Relaxed structures from a DFT study of pyridine adsorbed on a free monolayer of WS2

They can include metastable forms and reference structures, such as a clean host or a free molecule. Learned potentials proposed many of the starting structures, and made any amorphous part.

A slab (C5H5NS32W16), relaxed in r2SCAN+rVV10 with the first atom held:
59
Lattice="12.6823 0 0 -6.3411 10.9832 0 0 0 24" pbc="T T F"
S 1.585 0.915 5
S 4.757 0.914 5.006
S 7.926 0.915 5.009
S 11.094 0.915 5.007
S -0.001 3.664 5.007
S 3.17 3.664 5.006
S 6.341 3.662 5.009
S 9.51 3.662 5.009
S -1.585 6.409 5.01
S 1.584 6.409 5.011
S 4.754 6.408 5.009
S 7.926 6.407 5.009
S -3.169 9.152 5.007
S -0.001 9.153 5.011
S 3.169 9.153 5.011
S 6.339 9.152 5.007
W 0 1.831 6.565
W 3.171 1.831 6.565
W 6.34 1.831 6.57
W 9.511 1.831 6.57
W -1.586 4.577 6.571
W 1.585 4.577 6.571
W 4.755 4.577 6.57
W 7.926 4.577 6.572
W -3.171 7.324 6.571
W -0.001 7.323 6.574
W 3.17 7.323 6.574
W 6.34 7.323 6.571
W -4.756 10.068 6.566
W -1.587 10.069 6.573
W 1.584 10.069 6.574
W 4.755 10.069 6.571
S 1.585 0.916 8.119
S 4.753 0.917 8.133
S 7.925 0.917 8.134
S 11.098 0.918 8.132
S -0.001 3.659 8.132
S 3.17 3.659 8.131
S 6.34 3.661 8.133
S 9.512 3.662 8.133
S -1.587 6.408 8.135
S 1.585 6.406 8.135
S 4.756 6.407 8.134
S 7.926 6.409 8.134
S -3.173 9.155 8.134
S -0.002 9.154 8.136
S 3.171 9.154 8.135
S 6.343 9.155 8.132
N 2.806 0.225 11.193
C 2.773 1.558 11.238
H 3.735 2.061 11.192
H -4.657 9.483 11.192
C -4.706 10.568 11.238
C 0.407 0.23 11.328
C 1.598 2.297 11.327
C 0.389 1.617 11.373
H -0.549 2.157 11.431
H 1.636 3.38 11.351
H 5.831 10.638 11.352

A slab (C5H5NS32W16), relaxed in r2SCAN+rVV10 with the first atom held:
59
Lattice="12.6823 0 0 -6.3411 10.9832 0 0 0 24" pbc="T T F"
S 1.585 0.915 5
S 4.755 0.915 5.005
S 7.925 0.915 5.005
S 11.095 0.914 5.001
S -0.001 3.661 4.996
S 3.171 3.661 5.001
S 6.34 3.66 5.004
S 9.509 3.66 5.002
S -1.586 6.409 5.003
S 1.584 6.409 5.003
S 4.755 6.408 5.004
S 7.925 6.408 5.004
S -3.171 9.153 5.005
S -0.001 9.153 5.006
S 3.169 9.153 5.005
S 6.34 9.153 5.004
W -0.001 1.83 6.561
W 3.168 1.83 6.564
W 6.34 1.831 6.568
W 9.512 1.83 6.565
W -1.586 4.576 6.561
W 1.584 4.576 6.561
W 4.755 4.577 6.565
W 7.925 4.576 6.565
W -3.172 7.323 6.566
W -0.001 7.322 6.567
W 3.169 7.322 6.566
W 6.34 7.323 6.567
W -4.757 10.069 6.565
W -1.587 10.068 6.568
W 1.585 10.068 6.568
W 4.755 10.069 6.566
S 1.582 0.917 8.128
S 4.753 0.917 8.129
S 7.927 0.916 8.13
S 11.099 0.916 8.128
S -0.001 3.66 8.114
S 3.167 3.662 8.126
S 6.34 3.662 8.129
S 9.513 3.662 8.127
S -1.586 6.404 8.128
S 1.584 6.404 8.128
S 4.754 6.407 8.129
S 7.926 6.407 8.129
S -3.173 9.153 8.129
S -0.001 9.152 8.13
S 3.171 9.153 8.13
S 6.34 9.154 8.129
N 0.048 2.165 11.161
H 10.674 2.224 11.179
H 2.099 2.328 11.15
C -1.107 2.829 11.228
C 1.169 2.887 11.212
C -1.196 4.212 11.346
C 1.19 4.273 11.329
H -2.165 4.695 11.387
H 2.133 4.804 11.357
C -0.02 4.949 11.397
H -0.047 6.03 11.478

A slab (C5H5NS32W16), relaxed in r2SCAN+rVV10 with the first atom held:
59
Lattice="12.6823 0 0 -6.3411 10.9832 0 0 0 24" pbc="T T F"
S 1.585 0.915 5
S 4.756 0.918 5.003
S 7.925 0.918 5.004
S 11.094 0.917 5.001
S 0 3.664 4.994
S 3.171 3.663 4.999
S 6.34 3.663 5.002
S 9.509 3.662 5
S -1.586 6.411 4.998
S 1.585 6.411 4.998
S 4.755 6.409 5.002
S 7.925 6.409 5.002
S -3.171 9.156 5.002
S 0 9.157 5.003
S 3.17 9.156 5.003
S 6.34 9.155 5.003
W -0.001 1.833 6.559
W 3.169 1.834 6.563
W 6.34 1.833 6.566
W 9.511 1.833 6.565
W -1.586 4.579 6.558
W 1.585 4.58 6.559
W 4.754 4.579 6.564
W 7.926 4.579 6.564
W -3.171 7.325 6.562
W 0.001 7.324 6.562
W 3.169 7.324 6.563
W 6.34 7.324 6.565
W -4.757 10.07 6.564
W -1.586 10.07 6.565
W 1.585 10.071 6.566
W 4.755 10.071 6.565
S 1.582 0.92 8.125
S 4.753 0.919 8.127
S 7.926 0.918 8.128
S 11.099 0.92 8.127
S -0.001 3.665 8.112
S 3.167 3.665 8.126
S 6.339 3.665 8.127
S 9.514 3.666 8.126
S -1.586 6.408 8.123
S 1.585 6.407 8.125
S 4.753 6.409 8.127
S 7.926 6.409 8.126
S -3.172 9.154 8.127
S -0.001 9.153 8.127
S 3.17 9.154 8.127
S 6.34 9.155 8.127
H 0.221 6.203 11.125
H 2.179 2.591 11.185
C 1.231 3.12 11.232
N 1.298 4.45 11.15
C 0.146 5.121 11.198
C -1.097 4.512 11.327
H 0.05 1.333 11.416
C 0.04 2.414 11.363
C -1.151 3.127 11.41
H -1.999 5.113 11.352
H 10.581 2.614 11.5
